Relaxed surfaces of Y3CuTe5 (Cmcm)

Miller indices refer to the conventional cell with roughly a = 4.3 Å, b = 14.4 Å, c = 19.1 Å. A slab's termination, or an adsorbate's site, needn't be the most stable one. Unless it was free, the lattice is the bulk crystal's, which may come from another functional.

A (130) slab (8 Cu, 40 Te and 24 Y atoms), relaxed in r2SCAN:
72
Lattice="9.7078 0 0 0 18.9323 0 0 0 29.0069" pbc="T T F"
Te 9.66 2.537 8.259
Te 9.66 6.929 8.259
Te 5.85 4.733 8.393
Cu 8.391 4.733 8.422
Y 6.907 2.078 9.29
Y 6.907 7.388 9.29
Te 3.977 0.887 9.366
Te 3.977 8.579 9.366
Y 1.003 0.264 9.78
Y 1.003 9.202 9.78
Te 7.784 10.327 9.914
Te 7.784 18.071 9.914
Te 1.926 12.101 10.335
Te 1.926 16.297 10.335
Y 4.862 11.368 10.38
Y 4.862 17.031 10.38
Te 5.63 14.199 10.463
Cu 5.507 4.733 11.005
Te 2.932 4.733 11.525
Cu 3.195 14.199 11.482
Te 6.934 2.805 12.167
Te 6.934 6.661 12.167
Y 4.011 2.083 12.334
Y 4.011 7.383 12.334
Te 1.048 0.947 12.697
Te 1.048 8.519 12.697
Y 7.817 9.484 12.83
Y 7.817 18.915 12.83
Te 4.861 10.37 13.21
Te 4.861 18.028 13.21
Y 1.872 11.567 13.303
Y 1.872 16.832 13.303
Te 8.703 12.234 13.717
Te 8.703 16.164 13.717
Cu 2.64 4.733 14.15
Te 2.942 14.199 14.126
Te 0.092 4.733 14.88
Cu 0.394 14.199 14.857
Te 4.039 2.768 15.29
Te 4.039 6.698 15.29
Y 1.162 2.101 15.703
Y 1.162 7.366 15.703
Te 7.88 0.904 15.797
Te 7.88 8.562 15.797
Y 4.925 0.018 16.177
Y 4.925 9.449 16.177
Te 1.986 10.413 16.31
Te 1.986 17.985 16.31
Y 8.731 11.549 16.673
Y 8.731 16.849 16.673
Te 5.808 12.271 16.839
Te 5.808 16.127 16.839
Cu 9.546 4.733 17.525
Te 0.102 14.199 17.482
Cu 7.235 14.199 18.002
Te 7.111 4.733 18.544
Y 7.88 1.902 18.626
Y 7.88 7.564 18.626
Te 1.108 2.635 18.671
Te 1.108 6.831 18.671
Te 4.957 0.861 19.092
Te 4.957 8.605 19.092
Y 2.031 9.73 19.227
Y 2.031 18.668 19.227
Te 8.765 10.353 19.641
Te 8.765 18.045 19.641
Y 5.835 11.545 19.717
Y 5.835 16.854 19.717
Cu 4.351 14.199 20.585
Te 6.892 14.199 20.614
Te 3.082 12.003 20.748
Te 3.082 16.395 20.748

A (001) slab (4 Cu, 20 Te and 12 Y atoms), relaxed in r2SCAN:
36
Lattice="4.3314 0 0 0 14.4264 0 0 0 34.2323" pbc="T T F"
Te 2.166 4.486 7.611
Cu 0 3.262 8.041
Te 0 1.111 9.545
Te 2.166 8.595 9.659
Y 2.166 3.152 10.193
Y 0 10.316 10.719
Te 0 5.174 11.476
Te 2.166 12.421 11.465
Y 0 0.07 12.345
Y 2.166 7.112 12.345
Te 2.166 2.023 13.262
Te 0 9.122 13.449
Y 0 4.028 14.446
Y 2.166 11.253 14.506
Te 0 13.211 15.134
Te 2.166 5.988 15.158
Te 0 2.677 17.105
Cu 2.166 4.197 17.123
Te 2.166 9.89 17.128
Cu 0 11.411 17.11
Te 2.166 5.998 19.098
Te 0 13.202 19.074
Y 0 4.04 19.726
Y 2.166 11.241 19.787
Te 2.166 1.909 20.783
Te 0 9.236 20.971
Y 2.166 7.283 21.887
Y 0 14.325 21.887
Te 0 5.208 22.767
Te 2.166 12.387 22.756
Y 2.166 3.103 23.513
Y 0 10.365 24.039
Te 0 1.382 24.574
Te 2.166 8.325 24.687
Cu 2.166 10.475 26.192
Te 0 11.699 26.622

A (011) slab (4 Cu, 20 Te and 12 Y atoms), relaxed in r2SCAN:
36
Lattice="4.3314 0 0 0 23.8023 0 0 0 27.209" pbc="T T F"
Te 0 15.212 7.622
Te 2.166 7.988 8.655
Y 2.166 16.638 8.942
Te 0 19.106 9.344
Te 2.166 2.402 10.01
Y 2.166 5.406 10.035
Te 0 11.784 9.963
Cu 0 14.47 10.141
Y 0 8.859 10.626
Y 2.166 20.561 10.813
Cu 0 3.298 11.241
Te 2.166 15.271 11.503
Te 0 22.604 11.749
Te 0 5.876 11.905
Y 2.166 12.348 11.997
Y 2.166 0.943 12.624
Te 2.166 9.291 12.858
Te 2.166 19.202 13.38
Te 0 2.657 13.829
Te 0 12.569 14.351
Y 0 20.917 14.585
Y 0 9.511 15.212
Te 2.166 15.983 15.304
Te 2.166 23.058 15.46
Te 0 6.588 15.706
Cu 2.166 18.561 15.968
Y 0 1.298 16.396
Y 2.166 13 16.583
Cu 2.166 7.389 17.068
Te 2.166 10.075 17.246
Y 0 16.453 17.174
Te 0 19.458 17.199
Te 2.166 2.753 17.865
Y 0 5.221 18.267
Te 0 13.871 18.554
Te 2.166 6.647 19.587

A (021) slab (8 Cu, 40 Te and 24 Y atoms), relaxed in r2SCAN:
72
Lattice="8.6628 0 0 2.1657 20.2598 0 0 0 28.781" pbc="T T F"
Y 2.166 11.626 8.135
Te 2.165 16.971 8.502
Te 6.497 16.963 8.496
Te 4.329 2.382 8.825
Te 8.665 2.384 8.823
Te 4.363 13.093 9.122
Te 8.631 13.093 9.122
Y 2.165 19.767 9.446
Y 6.498 19.765 9.441
Te 2.166 9.257 9.685
Te 6.497 9.39 9.656
Cu 4.332 17.422 9.966
Cu 8.662 17.424 9.968
Y 6.497 14.829 10.644
Y 2.166 14.814 10.651
Y 2.164 2.596 10.959
Y 6.499 2.61 10.955
Te 2.167 5.591 11.122
Te 6.496 5.602 11.109
Y 4.421 10.613 11.304
Y 8.573 10.612 11.304
Te 4.334 19.711 11.377
Te 8.66 19.715 11.377
Cu 6.497 8.127 11.945
Cu 2.166 8.055 12.09
Te 4.34 16.103 12.273
Te 8.654 16.103 12.273
Te 2.166 12.437 12.794
Te 6.497 12.472 12.782
Te 4.332 2.455 13.242
Te 8.662 2.457 13.244
Y 4.343 5.625 13.23
Y 8.651 5.622 13.229
Te 4.337 8.604 13.451
Te 8.657 8.603 13.45
Y 4.301 13.982 14.391
Y 8.693 13.982 14.391
Te 4.338 19.362 15.331
Te 8.657 19.36 15.331
Te 2.167 5.247 15.537
Te 6.496 5.25 15.539
Y 2.178 2.082 15.552
Y 6.485 2.079 15.551
Te 2.166 15.527 15.987
Te 6.497 15.492 15.999
Te 4.34 11.861 16.508
Te 8.654 11.862 16.508
Cu 2.166 19.909 16.691
Cu 6.497 19.838 16.836
Te 4.334 8.25 17.404
Te 8.661 8.253 17.404
Y 4.421 17.352 17.477
Y 8.573 17.351 17.477
Te 4.332 2.102 17.672
Te 8.662 2.114 17.659
Y 4.33 5.095 17.826
Y 8.665 5.109 17.822
Y 2.166 13.15 18.13
Y 6.497 13.135 18.137
Cu 4.332 10.541 18.813
Cu 8.662 10.542 18.815
Te 6.497 18.574 19.125
Te 2.166 18.708 19.096
Y 2.167 8.197 19.335
Y 6.496 8.199 19.34
Te 4.364 14.872 19.659
Te 8.631 14.872 19.659
Te 2.163 5.321 19.958
Te 6.5 5.322 19.956
Te 2.166 10.993 20.279
Te 6.497 11.001 20.285
Y 2.166 16.338 20.646
